Relaxed structures: P42/mnm MnF2(100) on P3221 SiO2(10-11)

4 cells of MnF2(100) on 2 of SiO2(10-11), with [010] along [1-210]; the film is strained by +4.0% and +0.8% in the plane and −2.6% along its normal. The learned potential PET-MAD placed the film on the substrate, for up to three pairs of terminations. DFT then relaxed up to 6 Å on each side of the interface, with the rest of the substrate held and the rest of the film rigid, and the same atoms of each slab alone.

The interface (64 F, 32 Mn, 72 O and 36 Si atoms), relaxed in r2SCAN+rVV10:
204
Lattice="4.874 0 0 0 13.6808 0 0 0 53.76" pbc="T T F"
O 4.256 2.595 7.424
O 1.819 9.435 7.424
Si 3.633 3.105 8.717
Si 1.196 9.945 8.717
O 3.651 4.836 8.916
O 1.214 11.677 8.916
O 2.072 2.795 9.104
O 4.509 9.635 9.104
Si 3.029 5.871 9.879
Si 0.592 12.712 9.879
O 1.151 0.482 9.975
O 3.588 7.322 9.975
O 4.458 2.668 10.112
O 2.021 9.509 10.112
Si 1.095 2.146 10.166
Si 3.532 8.986 10.166
O 1.733 5.514 10.721
O 4.17 12.354 10.721
O 1.631 2.411 11.673
O 4.068 9.251 11.673
Si 1.123 5.906 12.195
Si 3.56 12.747 12.195
O 3.544 0.659 12.299
O 4.487 5.304 12.29
O 1.107 7.499 12.299
O 2.05 12.145 12.29
Si 2.595 1.862 12.825
Si 0.158 8.702 12.825
O 2.075 5.252 13.311
O 4.512 12.092 13.311
O 3.544 3.045 13.37
O 1.107 9.886 13.37
Si 3.569 4.657 13.496
Si 1.132 11.497 13.496
O 1.675 1.264 14.006
O 4.112 8.105 14.006
O 4.112 5.041 14.965
O 1.675 11.881 14.965
Si 1.132 1.648 15.475
Si 3.569 8.488 15.475
O 1.107 3.26 15.601
O 3.544 10.1 15.601
O 4.529 1.033 15.67
O 2.092 7.874 15.67
Si 0.173 4.455 16.146
Si 2.61 11.295 16.146
O 2.092 1.036 16.623
O 4.529 7.876 16.623
O 1.107 5.65 16.691
O 3.544 12.49 16.691
Si 3.569 0.421 16.818
Si 1.132 7.262 16.818
O 4.112 3.869 17.328
O 1.675 10.709 17.328
O 4.112 0.805 18.286
O 1.675 7.645 18.286
Si 3.569 4.253 18.796
Si 1.132 11.093 18.796
O 3.544 5.864 18.923
O 1.107 12.705 18.923
O 2.092 3.638 18.991
O 4.529 10.478 18.991
Si 0.173 0.219 19.468
Si 2.61 7.059 19.468
O 4.529 3.641 19.945
O 2.092 10.481 19.945
O 1.107 1.414 20.013
O 3.544 8.255 20.013
Si 1.132 3.026 20.14
Si 3.569 9.866 20.14
O 1.675 6.474 20.649
O 4.112 13.314 20.649
O 1.675 3.41 21.608
O 4.112 10.25 21.608
Si 3.561 13.627 22.137
Si 1.188 6.766 22.157
O 1.004 8.361 22.268
O 2.11 12.942 22.28
O 3.401 1.534 22.388
O 4.686 5.966 22.42
Si 0.136 9.607 22.785
Si 2.453 2.755 22.855
O 2.245 6.264 23.27
O 1.13 10.749 23.328
O 4.556 12.997 23.255
Si 1.154 12.355 23.435
O 3.407 3.893 23.495
Si 3.627 5.49 23.536
O 1.267 2.3 23.848
O 4 9.134 23.926
O 1.724 12.705 24.9
O 4.167 5.854 25.026
O 2.003 8.492 25.33
Si 0.827 2.409 25.399
Si 3.431 9.256 25.42
O 4.203 1.922 25.686
O 0.999 3.976 25.87
O 3.322 10.823 25.866
O 1.781 1.453 26.208
Si 2.526 12.181 26.187
Si 0.149 5.279 26.256
O 4.47 8.531 26.413
Si 1.134 8.11 26.652
Si 3.248 1.31 26.87
O 1.116 6.44 26.881
O 3.42 13.324 26.88
F 1.413 11.8 27.305
F 4.075 4.923 27.48
O 1.902 8.756 27.859
O 3.213 2.078 28.249
F 0.594 0.796 28.407
Mn 1.552 2.463 29.249
Mn 1.253 6.246 29.218
F 4.671 7.717 29.254
Mn 1.313 12.938 29.329
Mn 1.282 9.388 29.54
F 2.192 4.502 29.776
F 2.163 11.257 30.049
F 2.134 7.676 30.408
F 2.086 0.781 30.495
F 4.524 12.83 30.514
F 4.842 2.717 30.601
F 4.835 5.792 30.747
F 4.657 9.77 30.765
Mn 3.928 7.716 31.348
Mn 3.875 0.997 31.438
Mn 3.675 4.334 31.518
Mn 3.602 11.271 31.693
F 2.776 2.669 32.336
F 2.823 6.052 32.416
F 2.719 9.5 32.362
F 2.901 12.996 32.549
F 0.38 0.968 32.933
F 0.357 7.814 32.917
F 0.393 11.268 32.946
F 0.326 4.349 32.997
Mn 1.311 2.681 33.846
Mn 1.311 6.102 33.846
Mn 1.311 9.522 33.846
Mn 1.311 12.942 33.846
F 2.266 0.971 34.769
F 2.266 4.392 34.769
F 2.266 7.812 34.769
F 2.266 11.232 34.769
F 4.703 2.681 35.277
F 4.703 6.102 35.277
F 4.703 9.522 35.277
F 4.703 12.942 35.277
Mn 3.748 0.971 36.2
Mn 3.748 4.392 36.2
Mn 3.748 7.812 36.2
Mn 3.748 11.232 36.2
F 2.792 2.681 37.124
F 2.792 6.102 37.124
F 2.792 9.522 37.124
F 2.792 12.942 37.124
F 0.355 0.971 37.632
F 0.355 4.392 37.632
F 0.355 7.812 37.632
F 0.355 11.232 37.632
Mn 1.311 2.681 38.555
Mn 1.311 6.102 38.555
Mn 1.311 9.522 38.555
Mn 1.311 12.942 38.555
F 2.266 0.971 39.478
F 2.266 4.392 39.478
F 2.266 7.812 39.478
F 2.266 11.232 39.478
F 4.703 2.681 39.986
F 4.703 6.102 39.986
F 4.703 9.522 39.986
F 4.703 12.942 39.986
Mn 3.748 0.971 40.909
Mn 3.748 4.392 40.909
Mn 3.748 7.812 40.909
Mn 3.748 11.232 40.909
F 2.792 2.681 41.832
F 2.792 6.102 41.832
F 2.792 9.522 41.832
F 2.792 12.942 41.832
F 0.355 0.971 42.34
F 0.355 4.392 42.34
F 0.355 7.812 42.34
F 0.355 11.232 42.34
Mn 1.311 2.681 43.264
Mn 1.311 6.102 43.264
Mn 1.311 9.522 43.264
Mn 1.311 12.942 43.264
F 2.266 0.971 44.187
F 2.266 4.392 44.187
F 2.266 7.812 44.187
F 2.266 11.232 44.187
F 4.703 2.681 44.695
F 4.703 6.102 44.695
F 4.703 9.522 44.695
F 4.703 12.942 44.695
Mn 3.748 0.971 45.618
Mn 3.748 4.392 45.618
Mn 3.748 7.812 45.618
Mn 3.748 11.232 45.618
F 2.792 2.681 46.541
F 2.792 6.102 46.541
F 2.792 9.522 46.541
F 2.792 12.942 46.541

The strained slab of P42/mnm MnF2(100) alone (64 F and 32 Mn atoms), relaxed in r2SCAN+rVV10:
96
Lattice="4.874 0 0 0 13.6808 0 0 0 32" pbc="T T F"
F 0.198 1.099 6.876
F 0.201 4.522 6.88
F 0.191 7.939 6.874
F 0.203 11.357 6.881
Mn 4.398 2.808 7.75
Mn 4.397 6.228 7.75
Mn 4.397 9.648 7.751
Mn 4.399 13.068 7.751
F 3.315 1.094 8.644
F 3.313 4.512 8.643
F 3.317 7.935 8.649
F 3.313 11.358 8.644
F 0.926 2.807 9.238
F 0.928 6.228 9.235
F 0.928 9.648 9.236
F 0.927 13.069 9.238
Mn 1.889 1.097 10.131
Mn 1.888 4.516 10.13
Mn 1.887 7.937 10.133
Mn 1.888 11.358 10.13
F 2.823 2.808 11.038
F 2.822 6.227 11.039
F 2.822 9.649 11.039
F 2.824 13.067 11.037
F 0.381 1.097 11.558
F 0.377 4.517 11.555
F 0.374 7.937 11.554
F 0.377 11.357 11.555
Mn 4.306 2.807 12.469
Mn 4.306 6.227 12.469
Mn 4.306 9.647 12.469
Mn 4.306 13.067 12.469
F 3.351 1.097 13.392
F 3.351 4.517 13.392
F 3.351 7.937 13.392
F 3.351 11.357 13.392
F 0.914 2.807 13.9
F 0.914 6.227 13.9
F 0.914 9.647 13.9
F 0.914 13.067 13.9
Mn 1.869 1.097 14.823
Mn 1.869 4.517 14.823
Mn 1.869 7.937 14.823
Mn 1.869 11.357 14.823
F 2.825 2.807 15.746
F 2.825 6.227 15.746
F 2.825 9.647 15.746
F 2.825 13.067 15.746
F 0.388 1.097 16.254
F 0.388 4.517 16.254
F 0.388 7.937 16.254
F 0.388 11.357 16.254
Mn 4.306 2.807 17.177
Mn 4.306 6.227 17.177
Mn 4.306 9.647 17.177
Mn 4.306 13.067 17.177
F 3.351 1.097 18.1
F 3.351 4.517 18.1
F 3.351 7.937 18.1
F 3.351 11.357 18.1
F 0.914 2.807 18.608
F 0.914 6.227 18.608
F 0.914 9.647 18.608
F 0.914 13.067 18.608
Mn 1.869 1.097 19.532
Mn 1.869 4.517 19.532
Mn 1.869 7.937 19.532
Mn 1.869 11.357 19.532
F 2.825 2.807 20.455
F 2.825 6.227 20.455
F 2.825 9.647 20.455
F 2.825 13.067 20.455
F 0.388 1.097 20.963
F 0.388 4.517 20.963
F 0.388 7.937 20.963
F 0.388 11.357 20.963
Mn 4.306 2.807 21.886
Mn 4.306 6.227 21.886
Mn 4.306 9.647 21.886
Mn 4.306 13.067 21.886
F 3.351 1.097 22.809
F 3.351 4.517 22.809
F 3.351 7.937 22.809
F 3.351 11.357 22.809
F 0.914 2.807 23.317
F 0.914 6.227 23.317
F 0.914 9.647 23.317
F 0.914 13.067 23.317
Mn 1.869 1.097 24.24
Mn 1.869 4.517 24.24
Mn 1.869 7.937 24.24
Mn 1.869 11.357 24.24
F 2.825 2.807 25.163
F 2.825 6.227 25.163
F 2.825 9.647 25.163
F 2.825 13.067 25.163

The interface (64 F, 32 Mn, 72 O and 36 Si atoms), relaxed in r2SCAN+rVV10:
204
Lattice="4.874 0 0 0 13.6808 0 0 0 51.2" pbc="T T F"
O 3.217 0.142 6.758
O 0.78 6.982 6.758
O 3.18 5.485 6.905
O 0.743 12.325 6.905
Si 2.142 6.693 7.368
Si 4.579 13.533 7.368
O 1.702 3.316 7.49
O 4.139 10.157 7.49
Si 2.88 4.304 7.948
Si 0.443 11.144 7.948
O 0.51 1.047 8.102
O 2.947 7.887 8.102
Si 0.67 2.579 8.495
O 4.133 3.442 8.512
Si 3.107 9.419 8.495
O 1.696 10.282 8.512
O 1.983 5.482 8.947
O 4.42 12.323 8.947
O 1.455 2.608 9.945
O 3.892 9.449 9.945
O 3.413 0.697 10.316
Si 1.172 5.924 10.337
O 0.976 7.538 10.316
Si 3.609 12.764 10.337
O 4.59 5.261 10.538
O 2.153 12.101 10.538
Si 2.519 1.904 10.955
Si 0.082 8.745 10.955
O 3.544 3.045 11.534
O 2.13 5.372 11.513
O 1.107 9.886 11.534
O 4.567 12.213 11.513
Si 3.569 4.657 11.66
Si 1.132 11.497 11.66
O 1.675 1.264 12.17
O 4.112 8.105 12.17
O 4.112 5.041 13.129
O 1.675 11.881 13.129
Si 1.132 1.648 13.639
Si 3.569 8.488 13.639
O 4.529 1.033 13.834
O 1.107 3.26 13.765
O 2.092 7.874 13.834
O 3.544 10.1 13.765
Si 0.173 4.455 14.31
Si 2.61 11.295 14.31
O 2.092 1.036 14.787
O 4.529 7.876 14.787
O 1.107 5.65 14.855
O 3.544 12.49 14.855
Si 3.569 0.421 14.982
Si 1.132 7.262 14.982
O 4.112 3.869 15.492
O 1.675 10.709 15.492
O 4.112 0.805 16.45
O 1.675 7.645 16.45
Si 3.569 4.253 16.96
Si 1.132 11.093 16.96
O 3.544 5.864 17.087
O 1.107 12.705 17.087
O 2.092 3.638 17.155
O 4.529 10.478 17.155
Si 0.173 0.219 17.632
Si 2.61 7.059 17.632
O 4.529 3.641 18.108
O 2.092 10.481 18.108
O 1.107 1.414 18.177
O 3.544 8.255 18.177
Si 1.132 3.026 18.303
Si 3.569 9.866 18.303
O 1.675 6.474 18.813
O 4.112 13.314 18.813
O 1.675 3.41 19.772
O 4.112 10.25 19.772
Si 3.621 0.124 20.275
Si 1.233 7.032 20.273
O 3.688 1.738 20.352
O 1.329 8.646 20.431
O 4.546 6.783 20.541
O 2.118 13.337 20.579
O 3.925 4.327 20.654
Si 2.913 3.089 20.75
Si 0.288 9.798 20.919
O 2.141 6.227 21.341
Si 3.682 5.735 21.388
O 1.23 11.02 21.359
O 4.566 13.155 21.393
Si 1.171 12.602 21.665
O 4.261 9.349 22.211
O 2.429 3.075 22.285
O 4.149 5.575 22.904
O 1.591 12.865 23.196
Si 3.672 9.98 23.576
O 3.828 11.565 23.622
O 3.725 0.5 23.74
O 1.15 7.263 23.724
Si 1.947 3.304 23.795
O 0.762 2.229 23.929
O 2.126 9.638 23.874
Si 0.288 5.92 24.112
O 1.415 4.749 24.184
Si 2.907 12.82 24.152
Si 4.284 1.725 24.554
Si 1.138 8.599 24.58
O 3.178 2.883 24.804
O 4.529 9.255 24.79
O 4.328 6.282 25.397
O 2.691 12.824 25.712
F 4.723 1.266 26.057
F 1.604 8.379 26.095
F 0.334 11.179 26.566
F 0.454 4.073 26.875
Mn 4.047 12.772 27.144
Mn 4.257 9.551 27.174
Mn 4.354 5.945 27.259
Mn 4.076 2.747 27.629
F 3.449 7.855 28.012
F 3.209 0.986 28.123
F 3.101 4.491 28.122
F 3.188 11.079 28.156
F 0.696 13.026 28.629
F 0.866 6.212 28.721
F 0.832 9.443 28.654
F 0.716 2.593 28.98
Mn 1.653 11.252 29.465
Mn 1.779 0.912 29.625
Mn 1.709 4.431 29.589
Mn 1.899 7.866 29.562
F 2.845 2.731 30.365
F 2.781 6.125 30.434
F 2.727 12.906 30.432
F 2.726 9.571 30.47
F 0.296 4.434 31.036
F 0.33 7.84 31
F 0.274 11.264 30.976
F 0.334 0.968 31.092
Mn 4.219 2.706 31.9
Mn 4.219 6.126 31.9
Mn 4.219 9.546 31.9
Mn 4.219 12.966 31.9
F 3.263 0.996 32.823
F 3.263 4.416 32.823
F 3.263 7.836 32.823
F 3.263 11.256 32.823
F 0.826 2.706 33.331
F 0.826 6.126 33.331
F 0.826 9.546 33.331
F 0.826 12.966 33.331
Mn 1.782 0.996 34.254
Mn 1.782 4.416 34.254
Mn 1.782 7.836 34.254
Mn 1.782 11.256 34.254
F 2.738 2.706 35.178
F 2.738 6.126 35.178
F 2.738 9.546 35.178
F 2.738 12.966 35.178
F 0.301 0.996 35.685
F 0.301 4.416 35.685
F 0.301 7.836 35.685
F 0.301 11.256 35.685
Mn 4.219 2.706 36.609
Mn 4.219 6.126 36.609
Mn 4.219 9.546 36.609
Mn 4.219 12.966 36.609
F 3.263 0.996 37.532
F 3.263 4.416 37.532
F 3.263 7.836 37.532
F 3.263 11.256 37.532
F 0.826 2.706 38.04
F 0.826 6.126 38.04
F 0.826 9.546 38.04
F 0.826 12.966 38.04
Mn 1.782 0.996 38.963
Mn 1.782 4.416 38.963
Mn 1.782 7.836 38.963
Mn 1.782 11.256 38.963
F 2.738 2.706 39.886
F 2.738 6.126 39.886
F 2.738 9.546 39.886
F 2.738 12.966 39.886
F 0.301 0.996 40.394
F 0.301 4.416 40.394
F 0.301 7.836 40.394
F 0.301 11.256 40.394
Mn 4.219 2.706 41.317
Mn 4.219 6.126 41.317
Mn 4.219 9.546 41.317
Mn 4.219 12.966 41.317
F 3.263 0.996 42.241
F 3.263 4.416 42.241
F 3.263 7.836 42.241
F 3.263 11.256 42.241
F 0.826 2.706 42.749
F 0.826 6.126 42.749
F 0.826 9.546 42.749
F 0.826 12.966 42.749
Mn 1.782 0.996 43.672
Mn 1.782 4.416 43.672
Mn 1.782 7.836 43.672
Mn 1.782 11.256 43.672
F 2.738 2.706 44.595
F 2.738 6.126 44.595
F 2.738 9.546 44.595
F 2.738 12.966 44.595
